Relaxed structures from a DFT study of BCl3 adsorbed on bare α-Al2O3(0001)

They can include metastable forms and reference structures, such as a clean host or a free molecule. Learned potentials proposed many of the starting structures, and made any amorphous part.

A slab (Al56BCl3O84), relaxed in r2SCAN+rVV10 with the first 35 atoms held:
144
Lattice="12.5758 0 0 -6.2879 10.891 0 0 0 28" pbc="T T F"
Al 0.001 0 5
Al 8.085 1.556 5
Al 3.594 3.112 5
Al -0.897 4.668 5
Al 7.187 6.224 5
Al 2.696 7.78 5
Al -1.796 9.335 5
O 11.002 0.59 5.137
O 1.299 1.069 5.137
O 3.871 1.453 5.137
O 6.511 2.146 5.137
O 9.383 2.625 5.137
O -0.621 3.009 5.137
O 2.019 3.702 5.137
O 4.892 4.181 5.137
O 7.464 4.565 5.137
O -2.472 5.258 5.137
O 0.401 5.737 5.137
O 2.972 6.121 5.137
O 5.612 6.814 5.137
O -4.091 7.293 5.137
O -1.519 7.677 5.137
O 1.121 8.369 5.137
O 3.994 8.848 5.137
O 6.565 9.233 5.137
O -3.37 9.925 5.137
O -0.498 10.404 5.137
O 2.074 10.789 5.137
Al 5.391 1.038 6.002
Al 0.899 2.594 6.002
Al 8.984 4.149 6.002
Al 4.492 5.705 6.002
Al 0.001 7.261 6.002
Al -4.49 8.817 6.002
Al 3.594 10.373 6.002
Al 2.696 0.52 6.277
Al 10.78 2.076 6.288
Al 6.29 3.632 6.286
Al 1.796 5.19 6.283
Al -2.694 6.739 6.28
Al 5.388 8.296 6.283
Al 0.901 9.856 6.285
O 4.274 0.064 7.285
O 6.797 0.561 7.282
O 9.598 0.936 7.293
O -0.212 1.617 7.29
O 2.298 2.118 7.273
O 5.1 2.479 7.279
O 7.872 3.177 7.281
O 10.383 3.675 7.278
O 0.614 4.047 7.287
O 3.369 4.736 7.277
O 5.892 5.232 7.278
O 8.693 5.601 7.283
O -1.114 6.285 7.282
O 1.398 6.791 7.277
O 4.207 7.166 7.28
O 6.972 7.84 7.28
O -3.087 8.33 7.266
O -0.282 8.709 7.271
O 2.485 9.403 7.291
O 4.997 9.897 7.29
O -4.779 10.267 7.278
Al 3.59 3.12 8.14
Al 8.085 1.564 8.187
Al -0.903 4.669 8.175
Al 7.181 6.215 8.182
Al 2.694 7.783 8.182
Al -1.782 9.321 8.151
Al -6.285 10.887 8.173
Al 5.403 1.038 8.604
Al 0.888 2.606 8.607
Al 8.982 4.153 8.586
Al 4.49 5.721 8.607
Al 0.012 7.264 8.585
Al -4.506 8.782 8.559
Al 3.598 10.382 8.594
O 4.723 4.067 9.416
O 2.965 6.364 9.442
O -3.189 9.762 9.41
O -0.677 10.293 9.449
O 8.378 0.112 9.501
O 11.198 0.494 9.492
O 1.152 0.985 9.477
O 3.825 1.676 9.479
O 6.697 2.04 9.465
O 9.202 2.545 9.492
O -0.627 3.234 9.465
O 2.188 3.555 9.508
O 7.473 4.775 9.485
O -2.304 5.15 9.485
O 0.219 5.645 9.476
O 5.797 6.718 9.476
O 8.301 7.196 9.476
O -1.497 7.88 9.479
O 1.291 8.27 9.49
O 3.824 8.774 9.509
O 6.602 9.453 9.493
Al 2.732 0.407 10.266
Al 10.794 2.099 10.48
Al 6.288 3.638 10.469
Al 1.792 5.201 10.454
Al -2.699 6.752 10.476
Al 5.397 8.301 10.501
Al 0.896 9.873 10.493
Al 3.631 3.181 10.688
Al -1.767 9.346 10.736
Al 0.026 0.051 10.765
Al 8.066 1.561 10.78
Al -0.887 4.673 10.755
Al 7.17 6.236 10.77
Al 2.713 7.773 10.774
O 4.075 0.033 11.48
O 3.226 4.723 11.452
O 6.912 0.475 11.641
O 9.617 1.151 11.626
O -0.33 1.581 11.621
O 5.106 2.692 11.565
O 7.681 3.095 11.632
O -2.006 3.572 11.644
O 0.626 4.262 11.627
O 6.043 5.131 11.624
O 8.702 5.823 11.625
O -1.298 6.205 11.618
O 1.572 6.681 11.627
O 6.808 7.781 11.633
O -2.916 8.266 11.603
O -0.281 8.941 11.644
O 2.303 9.313 11.633
O 5.203 9.816 11.638
O -4.703 10.56 11.589
Al 8.986 4.162 11.742
O 4.23 7.344 11.659
Al -4.484 8.874 11.743
Al 3.609 10.379 11.743
Al 0 7.276 11.755
Al 5.343 1.055 12.012
Al 4.485 5.689 12.023
O 2.595 2.377 12.185
Al 0.797 2.691 12.239
B 3.041 2.576 13.489
Cl 3.803 4.216 14.136
Cl 4.251 1.255 14.168
Cl 1.311 2.438 14.483

A slab (Al56BCl3O84), relaxed in r2SCAN+rVV10 with the first 35 atoms held:
144
Lattice="12.5758 0 0 -6.2879 10.891 0 0 0 28" pbc="T T F"
Al 0.001 0 5
Al 8.085 1.556 5
Al 3.594 3.112 5
Al -0.897 4.668 5
Al 7.187 6.224 5
Al 2.696 7.78 5
Al -1.796 9.335 5
O 11.002 0.59 5.137
O 1.299 1.069 5.137
O 3.871 1.453 5.137
O 6.511 2.146 5.137
O 9.383 2.625 5.137
O -0.621 3.009 5.137
O 2.019 3.702 5.137
O 4.892 4.181 5.137
O 7.464 4.565 5.137
O -2.472 5.258 5.137
O 0.401 5.737 5.137
O 2.972 6.121 5.137
O 5.612 6.814 5.137
O -4.091 7.293 5.137
O -1.519 7.677 5.137
O 1.121 8.369 5.137
O 3.994 8.848 5.137
O 6.565 9.233 5.137
O -3.37 9.925 5.137
O -0.498 10.404 5.137
O 2.074 10.789 5.137
Al 5.391 1.038 6.002
Al 0.899 2.594 6.002
Al 8.984 4.149 6.002
Al 4.492 5.705 6.002
Al 0.001 7.261 6.002
Al -4.49 8.817 6.002
Al 3.594 10.373 6.002
Al 2.693 0.52 6.285
Al 10.779 2.074 6.288
Al 6.287 3.628 6.283
Al 1.801 5.185 6.283
Al -2.695 6.742 6.277
Al 5.389 8.299 6.286
Al 0.902 9.855 6.28
O 4.278 0.069 7.271
O 6.793 0.56 7.282
O 9.593 0.93 7.278
O -0.218 1.62 7.293
O 2.294 2.118 7.291
O 5.099 2.483 7.277
O 7.867 3.176 7.288
O 10.385 3.675 7.29
O 0.609 4.047 7.29
O 3.37 4.727 7.28
O 5.894 5.217 7.277
O 8.696 5.599 7.273
O -1.11 6.286 7.279
O 1.404 6.785 7.28
O 4.202 7.154 7.278
O 6.982 7.845 7.279
O -3.089 8.337 7.285
O -0.279 8.72 7.266
O 2.482 9.396 7.283
O 4.992 9.896 7.281
O -4.781 10.274 7.282
Al 7.182 6.217 8.14
Al 8.087 1.55 8.175
Al 3.592 3.109 8.182
Al -0.895 4.673 8.173
Al 2.706 7.779 8.182
Al -1.79 9.355 8.151
Al 6.282 10.887 8.187
Al 5.383 1.046 8.585
Al 0.889 2.593 8.595
Al 8.978 4.133 8.607
Al 4.479 5.695 8.607
Al 0.039 7.265 8.559
Al -4.497 8.828 8.604
Al 3.591 10.37 8.586
O 4.685 4.053 9.442
O 5.796 6.724 9.416
O -1.468 7.915 9.41
O -3.184 9.825 9.45
O 8.371 0.097 9.486
O 11.162 0.473 9.492
O 1.105 0.976 9.501
O 3.871 1.65 9.49
O 6.681 2.034 9.476
O 9.192 2.507 9.466
O -0.636 3.227 9.493
O 2.168 3.592 9.509
O 7.506 4.785 9.508
O -2.326 5.172 9.478
O 0.191 5.658 9.494
O 2.962 6.329 9.476
O 8.315 7.141 9.48
O 1.296 8.258 9.476
O 3.807 8.751 9.485
O 6.564 9.447 9.465
O -0.685 10.322 9.479
Al -2.615 6.83 10.266
Al 2.681 0.507 10.494
Al 10.752 2.075 10.481
Al 6.279 3.619 10.453
Al 1.792 5.191 10.502
Al 5.384 8.294 10.469
Al 0.893 9.845 10.476
Al 7.108 6.221 10.688
Al -1.82 9.355 10.737
Al 8.075 1.562 10.755
Al 3.591 3.131 10.774
Al -0.954 4.664 10.765
Al 2.694 7.758 10.771
Al 6.294 10.872 10.78
O 5.975 5.1 11.45
O -2.963 8.179 11.481
O 6.954 0.44 11.618
O 9.588 1.144 11.644
O -0.414 1.529 11.626
O 2.462 2.005 11.634
O 5.107 2.688 11.627
O 7.675 3.078 11.628
O 10.474 3.592 11.623
O 0.577 4.265 11.639
O -1.403 6.206 11.59
O 1.537 6.672 11.634
O 4.214 7.335 11.624
O 6.794 7.742 11.565
O -0.31 8.9 11.603
O 2.285 9.292 11.625
O 5.158 9.772 11.632
O -4.764 10.416 11.642
O -2.211 10.844 11.645
Al 0.886 2.604 11.744
O 3.205 4.659 11.66
Al -0.052 7.238 11.743
Al 3.582 10.368 11.743
Al 5.378 1.029 11.755
Al 4.511 5.707 12.026
Al -4.483 8.767 12.013
Al 8.949 4.013 12.239
O 8.32 5.725 12.187
B 7.92 6.012 13.49
Cl 6.113 5.855 14.131
Cl -4.119 7.72 14.171
Cl 8.896 4.584 14.487

A slab (Al56BCl3O84), relaxed in r2SCAN+rVV10 with the first 35 atoms held:
144
Lattice="12.5758 0 0 -6.2879 10.891 0 0 0 28" pbc="T T F"
Al 0.001 0 5
Al 8.085 1.556 5
Al 3.594 3.112 5
Al -0.897 4.668 5
Al 7.187 6.224 5
Al 2.696 7.78 5
Al -1.796 9.335 5
O 11.002 0.59 5.137
O 1.299 1.069 5.137
O 3.871 1.453 5.137
O 6.511 2.146 5.137
O 9.383 2.625 5.137
O -0.621 3.009 5.137
O 2.019 3.702 5.137
O 4.892 4.181 5.137
O 7.464 4.565 5.137
O -2.472 5.258 5.137
O 0.401 5.737 5.137
O 2.972 6.121 5.137
O 5.612 6.814 5.137
O -4.091 7.293 5.137
O -1.519 7.677 5.137
O 1.121 8.369 5.137
O 3.994 8.848 5.137
O 6.565 9.233 5.137
O -3.37 9.925 5.137
O -0.498 10.404 5.137
O 2.074 10.789 5.137
Al 5.391 1.038 6.002
Al 0.899 2.594 6.002
Al 8.984 4.149 6.002
Al 4.492 5.705 6.002
Al 0.001 7.261 6.002
Al -4.49 8.817 6.002
Al 3.594 10.373 6.002
Al 2.696 0.519 6.283
Al 10.779 2.072 6.286
Al 6.29 3.628 6.285
Al 1.8 5.187 6.286
Al -2.695 6.742 6.277
Al 5.39 8.3 6.282
Al 0.9 9.855 6.284
O 4.285 0.07 7.269
O 6.797 0.563 7.286
O 9.597 0.931 7.279
O -0.211 1.62 7.289
O 2.302 2.118 7.291
O 5.106 2.491 7.288
O 7.87 3.17 7.281
O 10.385 3.675 7.29
O 0.619 4.052 7.289
O 3.375 4.725 7.29
O 5.883 5.225 7.276
O 8.7 5.595 7.28
O -1.104 6.28 7.277
O 1.401 6.775 7.297
O 4.199 7.154 7.286
O 6.957 7.845 7.263
O -3.091 8.339 7.264
O -0.281 8.714 7.273
O 2.484 9.398 7.278
O 4.992 9.897 7.28
O -4.786 10.275 7.277
Al -1.799 9.34 8.143
Al 8.095 1.553 8.182
Al 3.6 3.109 8.188
Al -0.892 4.669 8.154
Al 7.169 6.223 8.151
Al 2.698 7.786 8.179
Al 6.28 10.889 8.188
Al 5.399 1.037 8.587
Al 0.91 2.58 8.589
Al 8.972 4.14 8.602
Al 4.482 5.701 8.591
Al 0.022 7.267 8.606
Al -4.505 8.845 8.582
Al 3.599 10.368 8.585
O 8.249 7.188 9.383
O -1.504 7.86 9.427
O -3.172 9.832 9.416
O 8.386 0.097 9.49
O 11.176 0.472 9.485
O 1.124 0.962 9.498
O 3.889 1.655 9.489
O 6.692 2.031 9.495
O 9.201 2.516 9.461
O -0.602 3.218 9.466
O 2.179 3.586 9.506
O 4.704 4.087 9.495
O 7.457 4.771 9.457
O -2.262 5.187 9.481
O 2.973 6.318 9.494
O 5.771 6.694 9.485
O 1.321 8.263 9.463
O 3.817 8.755 9.49
O 6.566 9.446 9.467
O -0.663 10.299 9.468
O 0.178 5.664 9.559
Al -2.8 6.789 10.259
Al 2.706 0.475 10.487
Al 10.78 2.061 10.465
Al 6.311 3.629 10.492
Al 1.788 5.197 10.512
Al 5.416 8.294 10.49
Al 0.911 9.839 10.472
Al -0.898 4.63 10.72
Al 7.185 6.21 10.741
Al -1.764 9.313 10.7
Al 8.098 1.571 10.773
Al 3.598 3.098 10.77
Al 2.696 7.772 10.755
Al -6.25 10.857 10.786
O -2.93 8.196 11.396
O -2.031 3.569 11.549
O 8.758 5.794 11.515
O 6.976 0.44 11.624
O 9.617 1.139 11.631
O -0.383 1.515 11.619
O 2.478 1.98 11.636
O 5.126 2.685 11.633
O 7.727 3.105 11.643
O 3.19 4.626 11.643
O 6.081 5.111 11.637
O 1.564 6.678 11.639
O 4.221 7.354 11.626
O 6.832 7.74 11.611
O -0.27 8.872 11.595
O 2.296 9.289 11.643
O 5.178 9.771 11.637
O -4.732 10.388 11.645
O -2.175 10.819 11.613
O 0.589 4.261 11.654
Al 3.6 10.364 11.732
Al 5.396 1.021 11.753
Al 0.908 2.594 11.756
Al 4.498 5.694 11.753
Al 9.012 4.167 12.006
Al -4.418 8.739 12.015
O -1.347 6.267 12.116
Al 0.126 7.348 12.226
B -1.922 6.362 13.386
Cl -3.255 7.656 14.034
Cl -2.584 4.761 14.154
Cl -0.313 6.981 14.45

A slab (Al56BCl3O84), relaxed in r2SCAN+rVV10 with the first 35 atoms held:
144
Lattice="12.5758 0 0 -6.2879 10.891 0 0 0 28" pbc="T T F"
Al 0.001 0 5
Al 8.085 1.556 5
Al 3.594 3.112 5
Al -0.897 4.668 5
Al 7.187 6.224 5
Al 2.696 7.78 5
Al -1.796 9.335 5
O 11.002 0.59 5.137
O 1.299 1.069 5.137
O 3.871 1.453 5.137
O 6.511 2.146 5.137
O 9.383 2.625 5.137
O -0.621 3.009 5.137
O 2.019 3.702 5.137
O 4.892 4.181 5.137
O 7.464 4.565 5.137
O -2.472 5.258 5.137
O 0.401 5.737 5.137
O 2.972 6.121 5.137
O 5.612 6.814 5.137
O -4.091 7.293 5.137
O -1.519 7.677 5.137
O 1.121 8.369 5.137
O 3.994 8.848 5.137
O 6.565 9.233 5.137
O -3.37 9.925 5.137
O -0.498 10.404 5.137
O 2.074 10.789 5.137
Al 5.391 1.038 6.002
Al 0.899 2.594 6.002
Al 8.984 4.149 6.002
Al 4.492 5.705 6.002
Al 0.001 7.261 6.002
Al -4.49 8.817 6.002
Al 3.594 10.373 6.002
Al 2.693 0.517 6.276
Al 10.782 2.075 6.288
Al 6.291 3.633 6.283
Al 1.792 5.191 6.282
Al -2.693 6.739 6.278
Al 5.387 8.298 6.285
Al 0.902 9.855 6.287
O 4.273 0.068 7.292
O 6.793 0.569 7.292
O 9.599 0.938 7.292
O -0.212 1.614 7.29
O 2.302 2.108 7.266
O 5.096 2.477 7.283
O 7.865 3.173 7.285
O 10.38 3.675 7.275
O 0.612 4.045 7.279
O 3.377 4.737 7.279
O 5.889 5.227 7.284
O 8.695 5.602 7.273
O -1.112 6.287 7.276
O 1.4 6.793 7.274
O 4.207 7.166 7.279
O 6.971 7.841 7.276
O -3.088 8.329 7.264
O -0.283 8.712 7.27
O 2.484 9.407 7.292
O 4.997 9.898 7.291
O -4.78 10.263 7.277
Al 3.579 3.114 8.11
Al -1.786 9.317 8.149
Al 8.093 1.563 8.184
Al -0.899 4.674 8.177
Al 7.187 6.225 8.17
Al 2.695 7.786 8.183
Al -6.282 10.882 8.186
Al 5.392 1.027 8.611
Al 0.868 2.597 8.613
Al 9.006 4.154 8.578
Al 4.486 5.727 8.613
Al 0.013 7.264 8.587
Al -4.508 8.787 8.566
Al 3.602 10.386 8.603
O -0.642 3.238 9.448
O 4.735 4.028 9.439
O 7.489 4.791 9.446
O 2.962 6.366 9.437
O -3.187 9.763 9.41
O 8.361 0.126 9.492
O 11.197 0.499 9.499
O 1.161 0.976 9.467
O 3.832 1.676 9.527
O 6.643 2.055 9.509
O 9.179 2.544 9.494
O 2.186 3.567 9.451
O -2.301 5.155 9.475
O 0.217 5.649 9.466
O 5.799 6.718 9.47
O 8.298 7.195 9.474
O -1.501 7.877 9.473
O 1.294 8.273 9.486
O 3.824 8.773 9.507
O 6.598 9.451 9.496
O -0.677 10.287 9.451
Al 2.723 0.394 10.296
Al 6.342 3.704 10.358
Al 10.819 2.102 10.507
Al 1.77 5.204 10.46
Al -2.701 6.733 10.473
Al 5.395 8.312 10.507
Al 0.9 9.861 10.481
Al 3.54 3.18 10.624
Al -1.773 9.316 10.724
Al 0.032 0.083 10.792
Al 8.062 1.562 10.778
Al -0.879 4.657 10.765
Al 7.16 6.248 10.766
Al 2.721 7.77 10.778
O 3.237 4.725 11.406
O -2.213 10.88 11.493
O 6.918 0.472 11.64
O 9.607 1.158 11.633
O -0.285 1.628 11.603
O 7.618 3.099 11.615
O -2.034 3.576 11.633
O 0.644 4.237 11.586
O 6.017 5.095 11.563
O 8.682 5.801 11.617
O -1.299 6.198 11.615
O 1.572 6.686 11.63
O 6.801 7.775 11.644
O -2.925 8.244 11.598
O -0.282 8.933 11.646
O 2.311 9.322 11.627
O 5.203 9.826 11.645
O -4.701 10.546 11.594
O 4.236 7.331 11.66
Al 8.957 4.142 11.787
Al -0.003 7.265 11.797
Al -4.487 8.865 11.773
Al 3.614 10.39 11.793
O 4.848 2.619 11.905
Al 4.478 5.675 12.07
Al 5.356 0.895 12.153
O 2.596 2.405 12.261
Al 0.772 2.74 12.455
B 3.8 2.681 12.915
Cl 4.034 4.288 14.031
Cl 4.46 1.259 14.209
Cl 0.472 2.774 14.558
